Relaxed structures: amorphous Si0.8La0.2O1.38N0.35 on 4H-SiC

The learned potential PET-MAD made the insulator by melting and quenching. DFT then relaxed each cell, the stacks only partly.

A periodic stack with two interfaces, and hydrogen caps where the channel is cut (C120H24La8N16O64Si152), relaxed in r2SCAN:
384
Lattice="9.2284 5.328 0 -9.2284 5.328 0 0 0 45.5027" pbc="T T T"
Si 4.604 2.69 0.025
Si -0.077 5.301 0.032
Si 1.487 8.014 0.024
Si -3.131 5.296 0.058
Si 2.97 5.312 0.125
Si 9.183 5.313 0.084
Si -1.557 7.972 0.068
C -4.688 4.389 0.538
C 6.098 7.091 0.493
C -0.06 1.773 0.614
C 3.067 1.773 0.599
C 1.456 4.377 0.633
C 4.586 4.465 0.617
C -3.108 7.09 0.631
C -0.02 7.082 0.623
C -1.589 4.426 0.696
C 3.011 7.097 0.662
C -1.565 9.738 0.711
C 1.511 9.782 0.652
Si -0.012 1.78 2.509
Si -7.69 4.443 2.521
Si -4.633 4.421 2.474
Si -1.543 4.434 2.54
Si 1.517 4.422 2.522
Si 4.615 4.447 2.515
Si -6.153 7.098 2.501
Si -3.08 7.101 2.522
Si 0.001 7.099 2.522
Si 3.07 7.111 2.524
Si 6.137 7.105 2.466
Si -1.543 9.763 2.553
C -1.538 0.888 3.142
C 1.538 0.888 3.142
C -6.152 3.552 3.142
C -3.076 3.552 3.142
C 0 3.552 3.142
C 3.076 3.552 3.142
C 6.152 3.552 3.142
C -4.614 6.216 3.142
C -1.538 6.216 3.142
C 1.538 6.216 3.142
C 4.614 6.216 3.142
C 0 8.88 3.142
Si -1.538 0.888 5.036
Si 1.538 0.888 5.036
Si -6.152 3.552 5.036
Si -3.076 3.552 5.036
Si 0 3.552 5.036
Si 3.076 3.552 5.036
Si 6.152 3.552 5.036
Si -4.614 6.216 5.036
Si -1.538 6.216 5.036
Si 1.538 6.216 5.036
Si 4.614 6.216 5.036
Si 0 8.88 5.036
C -3.076 1.776 5.666
C 0 1.776 5.666
C 3.076 1.776 5.666
C -7.69 4.44 5.666
C -4.614 4.44 5.666
C -1.538 4.44 5.666
C 1.538 4.44 5.666
C 4.614 4.44 5.666
C 7.69 4.44 5.666
C -3.076 7.104 5.666
C 0 7.104 5.666
C 3.076 7.104 5.666
Si -3.076 1.776 7.554
Si 0 1.776 7.554
Si 3.076 1.776 7.554
Si -7.69 4.44 7.554
Si -4.614 4.44 7.554
Si -1.538 4.44 7.554
Si 1.538 4.44 7.554
Si 4.614 4.44 7.554
Si 7.69 4.44 7.554
Si -3.076 7.104 7.554
Si 0 7.104 7.554
Si 3.076 7.104 7.554
C 0 0 8.178
C -4.614 2.664 8.178
C -1.538 2.664 8.178
C 1.538 2.664 8.178
C 4.614 2.664 8.178
C -6.152 5.328 8.178
C -3.076 5.328 8.178
C 0 5.328 8.178
C 3.076 5.328 8.178
C 6.152 5.328 8.178
C -1.538 7.992 8.178
C 1.538 7.992 8.178
Si 0 0 10.071
Si -4.614 2.664 10.071
Si -1.538 2.664 10.071
Si 1.538 2.664 10.071
Si 4.614 2.664 10.071
Si -6.152 5.328 10.071
Si -3.076 5.328 10.071
Si 0 5.328 10.071
Si 3.076 5.328 10.071
Si 6.152 5.328 10.071
Si -1.538 7.992 10.071
Si 1.538 7.992 10.071
C -3.076 1.776 10.702
C 0 1.776 10.702
C 3.076 1.776 10.702
C -7.69 4.44 10.702
C -4.614 4.44 10.702
C -1.538 4.44 10.702
C 1.538 4.44 10.702
C 4.614 4.44 10.702
C 7.69 4.44 10.702
C -3.076 7.104 10.702
C 0 7.104 10.702
C 3.076 7.104 10.702
H -3.076 1.776 11.772
H 0 1.776 11.772
H 3.076 1.776 11.772
H -7.69 4.44 11.772
H -4.614 4.44 11.772
H -1.538 4.44 11.772
H 1.538 4.44 11.772
H 4.614 4.44 11.772
H 7.69 4.44 11.772
H -3.076 7.104 11.772
H 0 7.104 11.772
H 3.076 7.104 11.772
H -3.076 1.776 15.632
H 0 1.776 15.632
H 3.076 1.776 15.632
H -7.69 4.44 15.632
H -4.614 4.44 15.632
H -1.538 4.44 15.632
H 1.538 4.44 15.632
H 4.614 4.44 15.632
H 7.69 4.44 15.632
H -3.076 7.104 15.632
H 0 7.104 15.632
H 3.076 7.104 15.632
C -3.076 1.776 16.702
C 0 1.776 16.702
C 3.076 1.776 16.702
C -7.69 4.44 16.702
C -4.614 4.44 16.702
C -1.538 4.44 16.702
C 1.538 4.44 16.702
C 4.614 4.44 16.702
C 7.69 4.44 16.702
C -3.076 7.104 16.702
C 0 7.104 16.702
C 3.076 7.104 16.702
Si 0 0 17.333
Si -4.614 2.664 17.333
Si -1.538 2.664 17.333
Si 1.538 2.664 17.333
Si 4.614 2.664 17.333
Si -6.152 5.328 17.333
Si -3.076 5.328 17.333
Si 0 5.328 17.333
Si 3.076 5.328 17.333
Si 6.152 5.328 17.333
Si -1.538 7.992 17.333
Si 1.538 7.992 17.333
C 0 0 19.227
C -4.614 2.664 19.227
C -1.538 2.664 19.227
C 1.538 2.664 19.227
C 4.614 2.664 19.227
C -6.152 5.328 19.227
C -3.076 5.328 19.227
C 0 5.328 19.227
C 3.076 5.328 19.227
C 6.152 5.328 19.227
C -1.538 7.992 19.227
C 1.538 7.992 19.227
Si -3.076 1.776 19.85
Si 0 1.776 19.85
Si 3.076 1.776 19.85
Si -7.69 4.44 19.85
Si -4.614 4.44 19.85
Si -1.538 4.44 19.85
Si 1.538 4.44 19.85
Si 4.614 4.44 19.85
Si 7.69 4.44 19.85
Si -3.076 7.104 19.85
Si 0 7.104 19.85
Si 3.076 7.104 19.85
C -3.076 1.776 21.738
C 0 1.776 21.738
C 3.076 1.776 21.738
C -7.69 4.44 21.738
C -4.614 4.44 21.738
C -1.538 4.44 21.738
C 1.538 4.44 21.738
C 4.614 4.44 21.738
C 7.69 4.44 21.738
C -3.076 7.104 21.738
C 0 7.104 21.738
C 3.076 7.104 21.738
Si -1.538 0.888 22.369
Si 1.538 0.888 22.369
Si -6.152 3.552 22.369
Si -3.076 3.552 22.369
Si 0 3.552 22.369
Si 3.076 3.552 22.369
Si 6.152 3.552 22.369
Si -4.614 6.216 22.369
Si -1.538 6.216 22.369
Si 1.538 6.216 22.369
Si 4.614 6.216 22.369
Si 0 8.88 22.369
C -1.538 0.888 24.262
C 1.538 0.888 24.262
C -6.152 3.552 24.262
C -3.076 3.552 24.262
C 0 3.552 24.262
C 3.076 3.552 24.262
C 6.152 3.552 24.262
C -4.614 6.216 24.262
C -1.538 6.216 24.262
C 1.538 6.216 24.262
C 4.614 6.216 24.262
C 0 8.88 24.262
Si 0 1.775 24.846
Si -4.611 4.441 24.884
Si -1.532 4.447 24.907
Si 4.632 4.442 24.896
Si 7.699 4.448 24.895
Si 1.545 4.452 24.897
Si -6.146 7.106 24.86
Si -3.075 7.106 24.936
Si 0.015 7.106 24.875
Si 3.093 7.109 24.862
Si 6.161 7.081 24.931
Si 1.536 9.765 24.898
C 0.026 1.794 26.678
C 3.1 1.79 26.72
C 0.077 7.111 26.728
C 3.167 7.124 26.708
C -7.667 4.445 26.813
C 4.678 4.438 26.78
C -4.591 4.457 26.759
C -1.508 4.464 26.821
C 1.59 4.477 26.815
C -1.474 9.781 26.771
C -3.052 7.125 26.912
C 6.207 7.054 26.883
Si 1.559 2.67 27.282
Si -6.135 5.36 27.342
Si 0.035 0.055 27.402
Si -4.549 2.684 27.401
Si -1.48 2.669 27.369
Si 4.574 2.7 27.424
Si 0.043 5.376 27.43
Si 3.177 5.37 27.359
Si -1.417 8.018 27.394
Si 1.658 7.972 27.379
Si -3.074 5.312 27.454
Si 6.24 5.199 27.557
O 1.403 2.561 28.902
O 0.012 0.399 29.035
O -1.272 2.654 29.007
O 4.223 2.857 29.025
O -6.204 5.522 28.955
O 3.437 5.564 28.97
N -4.622 2.728 29.136
O -3.23 5.084 29.081
O 0.043 5.645 29.073
N 1.834 7.686 29.096
N -1.019 8.112 29.052
O 6.403 4.709 29.17
Si 0.063 1.944 29.615
Si 0.293 7.183 29.654
Si 3.344 7.018 29.765
Si -3.809 3.91 30.1
Si -2.01 8.948 30.206
Si 3.596 3.245 30.451
Si -6.275 5.545 30.537
O 2.238 4.045 30.824
O -5.044 4.608 31.04
O -7.581 4.817 31.124
O -2.685 7.75 31.084
O 0.319 2.324 31.161
O -5.901 7.047 31.152
O 0.331 7.59 31.226
O -2.755 3.719 31.263
O 4.656 4.136 31.319
O -1.012 9.782 31.254
N 3.607 6.791 31.409
O -0.101 4.922 31.748
Si 0.948 3.749 31.766
Si 0.424 9.188 31.776
Si 4.595 5.6 32.092
La -2.051 5.733 32.157
O 6.11 6.268 32.251
La 3.39 8.56 33.089
N 0.971 9.042 33.321
N 1.501 3.618 33.449
O -0.612 1.591 33.466
Si 7.041 6.557 33.559
N 4.103 5.034 33.7
La -5.204 7.507 33.741
O -4.134 5.009 33.789
O -7.134 6.464 33.988
N 2.021 6.668 34.084
Si 0.818 2.101 34.154
Si 2.387 5.067 34.195
O -2.905 2.454 34.443
O 6.732 5.223 34.447
O -0.648 6.987 34.435
Si 0.812 7.777 34.387
Si 5.227 5.026 35.057
Si -3.792 5.104 35.394
O -2.195 5.381 35.509
O 0.433 2.242 35.731
O 5.059 3.567 35.674
O 2.509 4.543 35.776
O -4.667 6.393 35.781
Si -0.995 6.364 35.926
O 1.066 8.422 35.901
Si -3.24 2.308 36.063
O 5.042 6.284 36.128
O 8.717 5.121 36.256
N -4.028 3.787 36.519
O 0.198 5.433 36.538
Si -0.374 1.297 36.806
O -1.885 1.977 36.911
N -1.252 7.663 36.949
Si -0.106 8.996 36.875
Si 1.706 5.181 37.073
La 4.004 2.56 37.51
O 1.672 3.782 37.998
O 2.488 6.218 37.954
Si -4.355 4.339 38.206
N 0.467 1.371 38.29
O -5.285 5.689 38.297
N 0.02 9.122 38.578
Si 0.47 2.982 38.69
Si -1.118 7.818 38.676
O -5.309 3.248 38.907
O -2.98 4.634 39.03
O -2.72 8.13 38.989
O 4.181 3.875 39.402
La -7.224 4.77 39.569
N -0.586 3.493 39.73
La 3.977 6.436 39.709
O -0.589 6.702 39.674
O 6.182 5.299 39.899
Si 5.694 3.773 39.985
Si -2.099 4.008 40.299
La -1.143 1.071 40.581
O -2.853 2.606 40.713
O -3.536 8.361 41.442
O 1.223 0.896 41.494
O 2.488 9.004 41.503
N -1.712 4.973 41.64
O 2.38 6.426 41.638
O -1.061 9.498 41.743
La -0.084 6.883 41.797
O 3.228 2.364 41.98
O 4.333 4.977 42.252
Si 4.447 3.326 42.425
Si 2.166 1.338 42.722
Si 3.387 6.192 42.868
Si 2.781 8.966 43.058
Si -1.725 4.519 43.205
Si -1.391 9.668 43.279
N 4.022 7.745 43.572
N -6.355 5.29 43.667
O -1.586 2.975 43.822
O 1.502 2.339 43.861
O 4.753 2.834 43.925
O 6.485 5.115 43.854
O -3.013 5.208 43.948
O -0.354 5.296 43.89
O -1.438 8.137 43.92
O 1.487 8.188 43.869
O 2.674 5.347 44.038
O -0.184 10.545 43.959
Si 4.489 7.914 45.33
Si -6.205 5.342 45.423
Si 1.497 2.597 45.476
Si -1.584 2.692 45.461
Si 6.175 5.288 45.484

A periodic stack with two interfaces, and hydrogen caps where the channel is cut (C120H24La8N16O64Si152), relaxed in r2SCAN:
384
Lattice="9.2284 5.328 0 -9.2284 5.328 0 0 0 45.7888" pbc="T T T"
Si -9.142 5.343 0.014
Si 6.075 5.301 -0.003
Si -1.531 8.043 0.039
Si 1.551 2.674 0.087
Si -6.117 5.339 0.095
Si 3.067 5.27 0.091
Si -4.61 7.965 0.086
Si 4.609 7.987 0.083
C -1.515 4.419 0.533
C -4.595 4.436 0.629
C 1.495 4.456 0.624
C 7.699 4.504 0.594
C -3.053 7.055 0.554
C 0.021 7.14 0.595
C 3.098 7.07 0.629
C 6.143 7.087 0.619
C 1.579 9.718 0.612
C 0.021 1.766 0.663
C 4.607 4.404 0.725
C -6.141 7.105 0.71
Si -0.001 1.775 2.532
Si -4.606 4.443 2.517
Si -1.533 4.44 2.464
Si 1.522 4.442 2.518
Si 7.692 4.46 2.505
Si -3.071 7.082 2.485
Si 0.009 7.112 2.494
Si 3.078 7.101 2.523
Si 6.149 7.097 2.516
Si 1.542 9.749 2.509
Si 3.079 1.777 2.557
Si 4.615 4.434 2.561
C -1.538 0.888 3.142
C 1.538 0.888 3.142
C -6.152 3.552 3.142
C -3.076 3.552 3.142
C 0 3.552 3.142
C 3.076 3.552 3.142
C 6.152 3.552 3.142
C -4.614 6.216 3.142
C -1.538 6.216 3.142
C 1.538 6.216 3.142
C 4.614 6.216 3.142
C 0 8.88 3.142
Si -1.538 0.888 5.036
Si 1.538 0.888 5.036
Si -6.152 3.552 5.036
Si -3.076 3.552 5.036
Si 0 3.552 5.036
Si 3.076 3.552 5.036
Si 6.152 3.552 5.036
Si -4.614 6.216 5.036
Si -1.538 6.216 5.036
Si 1.538 6.216 5.036
Si 4.614 6.216 5.036
Si 0 8.88 5.036
C -3.076 1.776 5.666
C 0 1.776 5.666
C 3.076 1.776 5.666
C -7.69 4.44 5.666
C -4.614 4.44 5.666
C -1.538 4.44 5.666
C 1.538 4.44 5.666
C 4.614 4.44 5.666
C 7.69 4.44 5.666
C -3.076 7.104 5.666
C 0 7.104 5.666
C 3.076 7.104 5.666
Si -3.076 1.776 7.554
Si 0 1.776 7.554
Si 3.076 1.776 7.554
Si -7.69 4.44 7.554
Si -4.614 4.44 7.554
Si -1.538 4.44 7.554
Si 1.538 4.44 7.554
Si 4.614 4.44 7.554
Si 7.69 4.44 7.554
Si -3.076 7.104 7.554
Si 0 7.104 7.554
Si 3.076 7.104 7.554
C 0 0 8.178
C -4.614 2.664 8.178
C -1.538 2.664 8.178
C 1.538 2.664 8.178
C 4.614 2.664 8.178
C -6.152 5.328 8.178
C -3.076 5.328 8.178
C 0 5.328 8.178
C 3.076 5.328 8.178
C 6.152 5.328 8.178
C -1.538 7.992 8.178
C 1.538 7.992 8.178
Si 0 0 10.071
Si -4.614 2.664 10.071
Si -1.538 2.664 10.071
Si 1.538 2.664 10.071
Si 4.614 2.664 10.071
Si -6.152 5.328 10.071
Si -3.076 5.328 10.071
Si 0 5.328 10.071
Si 3.076 5.328 10.071
Si 6.152 5.328 10.071
Si -1.538 7.992 10.071
Si 1.538 7.992 10.071
C -3.076 1.776 10.702
C 0 1.776 10.702
C 3.076 1.776 10.702
C -7.69 4.44 10.702
C -4.614 4.44 10.702
C -1.538 4.44 10.702
C 1.538 4.44 10.702
C 4.614 4.44 10.702
C 7.69 4.44 10.702
C -3.076 7.104 10.702
C 0 7.104 10.702
C 3.076 7.104 10.702
H -3.076 1.776 11.772
H 0 1.776 11.772
H 3.076 1.776 11.772
H -7.69 4.44 11.772
H -4.614 4.44 11.772
H -1.538 4.44 11.772
H 1.538 4.44 11.772
H 4.614 4.44 11.772
H 7.69 4.44 11.772
H -3.076 7.104 11.772
H 0 7.104 11.772
H 3.076 7.104 11.772
H -3.076 1.776 15.632
H 0 1.776 15.632
H 3.076 1.776 15.632
H -7.69 4.44 15.632
H -4.614 4.44 15.632
H -1.538 4.44 15.632
H 1.538 4.44 15.632
H 4.614 4.44 15.632
H 7.69 4.44 15.632
H -3.076 7.104 15.632
H 0 7.104 15.632
H 3.076 7.104 15.632
C -3.076 1.776 16.702
C 0 1.776 16.702
C 3.076 1.776 16.702
C -7.69 4.44 16.702
C -4.614 4.44 16.702
C -1.538 4.44 16.702
C 1.538 4.44 16.702
C 4.614 4.44 16.702
C 7.69 4.44 16.702
C -3.076 7.104 16.702
C 0 7.104 16.702
C 3.076 7.104 16.702
Si 0 0 17.333
Si -4.614 2.664 17.333
Si -1.538 2.664 17.333
Si 1.538 2.664 17.333
Si 4.614 2.664 17.333
Si -6.152 5.328 17.333
Si -3.076 5.328 17.333
Si 0 5.328 17.333
Si 3.076 5.328 17.333
Si 6.152 5.328 17.333
Si -1.538 7.992 17.333
Si 1.538 7.992 17.333
C 0 0 19.227
C -4.614 2.664 19.227
C -1.538 2.664 19.227
C 1.538 2.664 19.227
C 4.614 2.664 19.227
C -6.152 5.328 19.227
C -3.076 5.328 19.227
C 0 5.328 19.227
C 3.076 5.328 19.227
C 6.152 5.328 19.227
C -1.538 7.992 19.227
C 1.538 7.992 19.227
Si -3.076 1.776 19.85
Si 0 1.776 19.85
Si 3.076 1.776 19.85
Si -7.69 4.44 19.85
Si -4.614 4.44 19.85
Si -1.538 4.44 19.85
Si 1.538 4.44 19.85
Si 4.614 4.44 19.85
Si 7.69 4.44 19.85
Si -3.076 7.104 19.85
Si 0 7.104 19.85
Si 3.076 7.104 19.85
C -3.076 1.776 21.738
C 0 1.776 21.738
C 3.076 1.776 21.738
C -7.69 4.44 21.738
C -4.614 4.44 21.738
C -1.538 4.44 21.738
C 1.538 4.44 21.738
C 4.614 4.44 21.738
C 7.69 4.44 21.738
C -3.076 7.104 21.738
C 0 7.104 21.738
C 3.076 7.104 21.738
Si -1.538 0.888 22.369
Si 1.538 0.888 22.369
Si -6.152 3.552 22.369
Si -3.076 3.552 22.369
Si 0 3.552 22.369
Si 3.076 3.552 22.369
Si 6.152 3.552 22.369
Si -4.614 6.216 22.369
Si -1.538 6.216 22.369
Si 1.538 6.216 22.369
Si 4.614 6.216 22.369
Si 0 8.88 22.369
C -1.538 0.888 24.262
C 1.538 0.888 24.262
C -6.152 3.552 24.262
C -3.076 3.552 24.262
C 0 3.552 24.262
C 3.076 3.552 24.262
C 6.152 3.552 24.262
C -4.614 6.216 24.262
C -1.538 6.216 24.262
C 1.538 6.216 24.262
C 4.614 6.216 24.262
C 0 8.88 24.262
Si -0.003 1.775 24.915
Si 3.062 1.775 24.871
Si -7.68 4.444 24.876
Si -4.603 4.432 24.913
Si -1.541 4.443 24.872
Si 1.539 4.438 24.864
Si 4.61 4.442 24.913
Si -3.085 7.109 24.898
Si -0.004 7.111 24.913
Si 3.079 7.103 24.877
Si 6.144 7.103 24.865
Si -1.537 9.762 24.905
C 3.022 1.783 26.726
C 1.528 4.445 26.708
C -7.653 4.452 26.743
C -1.548 4.462 26.737
C 6.127 7.094 26.713
C -0.03 1.782 26.838
C -4.578 4.422 26.839
C 4.595 4.454 26.849
C -3.119 7.126 26.784
C 3.07 7.102 26.751
C -1.535 9.756 26.803
C -0.015 7.127 26.871
Si -1.603 2.693 27.34
Si 1.574 8.019 27.334
Si 1.506 2.703 27.41
Si 4.521 2.657 27.385
Si -0.008 5.302 27.352
Si 3.015 5.339 27.416
Si 6.173 5.341 27.376
Si -6.104 5.362 27.38
Si -3.045 5.359 27.419
Si 4.61 7.938 27.445
Si 0.027 10.632 27.446
Si -1.603 8.003 27.475
O -1.974 2.773 28.933
O 4.171 2.54 28.97
O 1.502 2.986 29.044
O 0.025 5.111 28.969
O -2.903 5.54 29.05
O 6.35 5.534 29.011
O 1.949 8.203 29.04
N -6.087 5.398 29.127
N 2.677 5.483 29.13
O -1.822 7.958 29.133
N 0.253 10.402 29.101
N 4.593 7.562 29.19
Si -7.492 4.535 29.634
Si 1.355 4.493 29.747
Si 6.2 7.06 29.739
Si 3.081 6.994 29.861
Si -5.347 6.694 30.108
Si -2.412 6.716 30.126
N -3.884 7.082 30.948
La 7.991 4.919 31.041
O -1.259 6.267 31.119
N -2.308 1.605 31.206
O 1.607 9.645 31.232
O 0.996 4.475 31.296
O -6.424 6.582 31.34
O 2.647 7.045 31.365
La -1.533 3.846 31.641
O -3.769 4.448 31.945
Si -7.069 5.448 32.313
O 6.118 3.913 32.505
Si -3.908 7.759 32.535
O 0.735 0.767 32.844
La 0.861 6.546 32.85
O -0.651 8.831 33.121
O 3.942 2.592 33.289
Si -4.44 4.039 33.324
O -2.817 6.884 33.36
O -3.943 2.474 33.548
N -6.137 4.623 33.513
Si -2.008 9.415 33.768
O -1.106 4.941 33.899
N 7.438 5.81 34.077
Si -0.045 0.759 34.341
Si -2.423 5.745 34.401
O -3.7 4.76 34.621
Si 6 6.797 34.626
N 2.142 7.62 34.692
O 2.152 5.031 34.825
Si 2.189 9.271 34.881
O 0.295 2.172 35.015
O -8.392 4.88 35.069
O -2.704 8.905 35.088
La 2.792 2.804 35.239
O 4.611 6.13 35.288
Si 2.876 6.31 35.504
O -2.105 6.465 35.833
O -2.653 2.342 35.866
Si -3.034 7.807 36.222
O -4.576 7.456 36.259
O -6.232 4.242 36.351
La -0.833 3.679 36.597
O 2.892 6.458 37.142
La -4.435 2.582 37.386
O 1.607 3.615 37.546
O -2.521 8.599 37.53
O -7.075 6.373 37.614
Si -6.998 4.773 37.709
O -0.348 1.953 37.947
O 0.837 9.307 37.907
Si 1.183 2.212 38.252
O -2.711 3.764 38.322
O -2.38 6.298 38.547
O -5.921 4.314 38.915
Si -2.516 7.847 38.958
O -0.494 4.766 39.247
Si -2.123 4.903 39.326
Si 0.368 9.074 39.483
La 1.599 5.301 39.553
O -1.076 8.358 39.622
O 1.535 2.396 39.861
O 4.231 7.481 39.877
O 1.598 7.937 39.922
N -3.931 8.031 39.857
Si 3.047 8.672 40.246
N -8.527 5.102 40.313
O 5.655 5.431 40.608
O -2.852 5.009 40.764
Si 0.971 1.244 40.901
Si 5.396 3.86 40.996
Si 5.058 6.833 41.166
O -0.2 1.977 41.781
N -5.787 3.829 41.811
O 1.254 5.838 41.759
La -4.338 6.124 41.906
N -2.922 2.32 41.98
O 4.1 3.965 42.027
O -7.048 6.504 42.074
O -2.791 8.495 42.082
O 3.86 6.593 42.257
O -0.204 7.931 42.28
Si -1.492 1.494 42.6
O 7.804 5.192 42.593
Si -1.396 8.901 42.768
Si 0.695 6.708 42.956
Si 3.289 7.962 42.993
Si -3.017 3.334 43.406
Si 4.355 4.295 43.592
Si -7.449 6.341 43.621
N -3.141 4.944 43.887
N 1.866 7.675 43.934
N -1.69 2.425 44.074
O -4.618 2.757 44.148
O -0.006 5.707 44.086
O 1.624 2.502 44.248
O 4.539 2.776 44.228
O 5.663 5.157 44.167
O -8.754 5.514 44.183
O -6.155 5.534 44.237
O 3.083 5.024 44.264
O -1.574 8.316 44.255
Si -3.06 5.248 45.593
Si -0.013 5.39 45.699
Si 1.604 7.938 45.677
Si -1.504 2.601 45.77
